Relaxed structures: Fm-3m CaF2(110) on Pnma SrV2O6(101)

3 cells of CaF2(110) on 1 of SrV2O6(101), with [1-10] along [010]; the film is strained by −2.8% and −5.0% in the plane and +3.7% along its normal. The learned potential PET-MAD placed the film on the substrate, for up to three pairs of terminations. DFT then relaxed up to 6 Å on each side of the interface, with the rest of the substrate held and the rest of the film rigid, and the same atoms of each slab alone.

The interface (30 Ca, 60 F, 72 O, 12 Sr and 24 V atoms), relaxed in r2SCAN+rVV10:
198
Lattice="3.6458 0 0 0 15.8284 0 0 0 56" pbc="T T F"
O 2.736 6.302 6.849
O 2.735 8.999 7.292
O 2.734 1.391 7.543
Sr 2.729 3.742 7.579
V 2.733 7.486 7.973
O 2.735 14.71 8.511
O 0.908 4.739 8.573
O 0.91 7.485 8.576
Sr 0.91 10.283 8.694
O 2.735 12.021 8.662
V 2.732 1.047 9.17
V 2.734 13.46 9.537
O 0.91 0.642 9.565
O 2.736 2.61 9.779
V 0.918 5.833 9.823
O 2.734 6.326 9.756
O 2.734 8.997 10.058
O 0.911 13.567 10.107
O 2.733 -0.001 11.024
O 0.915 10.915 11.102
O 0.909 4.864 11.165
O 0.911 7.534 11.44
V 0.914 0.154 11.536
V 2.734 8.147 11.476
O 2.735 12.904 11.538
V 0.914 12.399 11.739
O 0.911 1.621 12.302
Sr 2.734 3.457 12.448
O 2.734 6.34 12.546
O 2.734 9.212 12.72
O 0.911 14.772 12.698
V 0.911 6.275 13.104
O 0.911 12.187 13.419
O 0.911 4.715 13.76
Sr 2.734 13.776 14.302
O 2.734 0.473 14.399
O 0.911 7.296 14.36
Sr 0.911 9.821 14.458
O 2.734 3.054 15
O 2.734 11.41 15.341
V 2.734 1.494 15.656
O 0.911 14.385 16.04
O 2.734 8.825 16.062
O 0.911 1.429 16.214
Sr 0.911 4.312 16.312
O 2.734 6.148 16.458
V 2.734 11.173 17.017
V 2.734 7.615 17.216
O 0.911 10.65 17.222
O 2.734 0.242 17.277
V 0.911 15.491 17.265
O 2.734 3.014 17.683
O 2.734 12.648 17.684
O 0.911 7.773 17.774
O 2.734 9.924 18.64
O 0.911 5.05 18.729
O 0.911 14.683 18.73
O 0.911 1.627 19.136
V 2.734 2.206 19.148
O 2.734 7.048 19.192
V 0.911 10.083 19.197
V 0.911 6.525 19.396
O 0.911 11.55 19.955
Sr 2.734 13.386 20.101
O 2.734 0.441 20.199
O 2.734 3.313 20.374
O 0.911 8.872 20.351
V 0.911 0.376 20.757
O 0.911 6.287 21.073
O 0.911 14.644 21.413
O 0.911 1.397 22.014
Sr 2.734 7.877 21.955
Sr 0.911 3.922 22.112
O 2.734 10.402 22.053
O 2.734 12.983 22.653
O 2.734 5.511 22.994
V 2.734 11.423 23.31
O 2.734 2.926 23.716
O 0.911 8.485 23.693
O 0.911 11.358 23.867
Sr 0.911 14.241 23.966
O 2.734 0.221 24.084
V 2.734 5.305 24.681
V 2.734 1.683 24.849
O 0.911 4.794 24.925
V 0.912 9.585 24.904
O 2.734 10.163 24.926
O 2.734 12.906 25.227
O 2.735 6.792 25.306
O 0.911 1.846 25.396
O 2.734 4.172 26.376
O 0.911 8.762 26.37
O 0.912 15.027 26.515
O 0.911 11.442 26.56
V 2.735 11.987 26.603
O 2.734 1.164 26.81
V 0.911 4.222 26.95
V 0.912 0.7 27.154
O 2.734 10.213 27.684
Sr 2.734 7.37 27.754
O 2.734 13.066 27.844
O 0.911 2.953 27.939
O 0.911 5.604 27.936
V 0.911 10.12 28.18
O 0.911 0.387 28.814
O 0.911 8.699 29.008
O 0.911 11.348 29.287
Sr 0.911 13.814 29.282
F 2.734 6.834 30.149
Ca 0.911 5.694 30.83
F 2.734 14.98 30.762
Ca 0.91 0.769 31.095
F 2.733 1.908 31.239
F 2.734 4.487 31.23
F 2.733 12.441 31.16
F 2.733 9.645 31.367
Ca 0.91 10.901 31.444
F 0.91 7.074 32.749
F 0.911 15.076 32.926
Ca 2.733 3.218 33.11
Ca 2.733 13.728 33.08
F 0.91 1.829 33.194
F 0.91 4.551 33.2
Ca 2.733 8.363 33.164
F 0.911 12.353 33.201
F 0.91 9.693 33.352
Ca 0.91 0.539 35.102
Ca 0.91 5.732 35.126
F 2.733 7.103 35.059
F 2.733 12.43 35.132
F 2.733 14.987 35.051
F 2.733 1.867 35.154
F 2.733 4.423 35.175
F 2.733 9.689 35.19
Ca 0.91 11.064 35.188
F 0.91 1.784 37.118
Ca 2.733 3.141 37.118
F 0.91 4.497 37.118
F 0.91 7.061 37.118
Ca 2.733 8.417 37.118
F 0.91 9.773 37.118
F 0.91 12.337 37.118
Ca 2.733 13.693 37.118
F 0.91 15.049 37.118
Ca 0.91 0.503 39.108
F 2.733 1.859 39.108
F 2.733 4.423 39.108
Ca 0.91 5.779 39.108
F 2.733 7.135 39.108
F 2.733 9.699 39.108
Ca 0.91 11.055 39.108
F 2.733 12.411 39.108
F 2.733 14.975 39.108
F 0.91 1.784 41.099
Ca 2.733 3.141 41.098
F 0.91 4.497 41.098
F 0.91 7.061 41.099
Ca 2.733 8.417 41.098
F 0.91 9.773 41.098
F 0.91 12.337 41.099
Ca 2.733 13.693 41.098
F 0.91 15.049 41.098
Ca 0.91 0.503 43.089
F 2.733 1.859 43.089
F 2.733 4.423 43.089
Ca 0.91 5.779 43.089
F 2.733 7.135 43.089
F 2.733 9.699 43.089
Ca 0.91 11.055 43.089
F 2.733 12.411 43.089
F 2.733 14.975 43.089
F 0.911 1.78 45.088
Ca 2.734 3.14 45.06
F 0.911 4.5 45.087
F 0.911 7.056 45.088
Ca 2.734 8.416 45.06
F 0.911 9.777 45.087
F 0.911 12.332 45.088
Ca 2.734 13.693 45.06
F 0.911 15.053 45.087
F 2.734 1.855 47.047
F 2.735 4.425 47.047
F 2.734 7.132 47.047
F 2.735 9.701 47.047
F 2.734 12.408 47.047
F 2.735 14.977 47.047
Ca 0.911 0.502 47.145
Ca 0.911 5.778 47.145
Ca 0.911 11.054 47.145
Ca 2.736 3.139 48.902
Ca 2.736 8.415 48.902
Ca 2.736 13.691 48.902
F 0.913 1.835 49.095
F 0.914 4.443 49.088
F 0.913 7.111 49.095
F 0.914 9.719 49.088
F 0.913 12.387 49.095
F 0.914 14.995 49.088

The strained slab of Fm-3m CaF2(110) alone (30 Ca and 60 F atoms), relaxed in r2SCAN+rVV10:
90
Lattice="3.6458 0 0 0 15.8284 0 0 0 32" pbc="T T F"
F 2.732 1.809 7.035
F 2.732 4.475 7.033
F 2.732 7.085 7.035
F 2.732 9.751 7.033
F 2.732 12.361 7.035
F 2.732 15.027 7.033
Ca 0.909 0.504 7.208
Ca 0.909 5.78 7.208
Ca 0.909 11.056 7.208
Ca 2.732 3.142 8.972
Ca 2.732 8.418 8.972
Ca 2.732 13.694 8.972
F 0.909 1.79 9.066
F 0.909 4.494 9.065
F 0.909 7.066 9.066
F 0.909 9.77 9.065
F 0.909 12.342 9.066
F 0.909 15.046 9.065
F 2.732 1.862 11.023
F 2.732 4.423 11.022
F 2.732 7.138 11.023
F 2.732 9.699 11.022
F 2.732 12.414 11.023
F 2.732 14.975 11.022
Ca 0.909 0.504 11.052
Ca 0.909 5.78 11.052
Ca 0.909 11.056 11.052
F 0.909 1.786 13.015
Ca 2.732 3.142 13.014
F 0.909 4.498 13.014
F 0.909 7.062 13.015
Ca 2.732 8.418 13.014
F 0.909 9.774 13.014
F 0.909 12.338 13.015
Ca 2.732 13.694 13.014
F 0.909 15.051 13.014
Ca 0.909 0.504 15.005
F 2.732 1.86 15.005
F 2.732 4.424 15.005
Ca 0.909 5.78 15.005
F 2.732 7.136 15.005
F 2.732 9.7 15.005
Ca 0.909 11.056 15.005
F 2.732 12.412 15.005
F 2.732 14.976 15.005
F 0.909 1.786 16.995
Ca 2.732 3.142 16.995
F 0.909 4.498 16.995
F 0.909 7.062 16.995
Ca 2.732 8.418 16.995
F 0.909 9.774 16.995
F 0.909 12.338 16.995
Ca 2.732 13.694 16.995
F 0.909 15.051 16.995
Ca 0.909 0.504 18.986
F 2.732 1.86 18.986
F 2.732 4.424 18.986
Ca 0.909 5.78 18.986
F 2.732 7.136 18.986
F 2.732 9.7 18.986
Ca 0.909 11.056 18.986
F 2.732 12.412 18.986
F 2.732 14.976 18.986
F 0.91 1.781 20.984
Ca 2.732 3.142 20.957
F 0.91 4.502 20.983
F 0.91 7.057 20.984
Ca 2.732 8.418 20.957
F 0.91 9.778 20.983
F 0.91 12.333 20.984
Ca 2.732 13.694 20.957
F 0.91 15.054 20.983
F 2.733 1.857 22.944
F 2.733 4.426 22.944
F 2.733 7.133 22.944
F 2.733 9.702 22.944
F 2.733 12.409 22.944
F 2.733 14.979 22.944
Ca 0.91 0.503 23.042
Ca 0.91 5.779 23.042
Ca 0.91 11.055 23.042
Ca 2.735 3.14 24.799
Ca 2.735 8.416 24.799
Ca 2.735 13.692 24.799
F 0.912 1.836 24.992
F 0.912 4.444 24.985
F 0.912 7.112 24.992
F 0.912 9.72 24.985
F 0.912 12.388 24.992
F 0.912 14.996 24.985
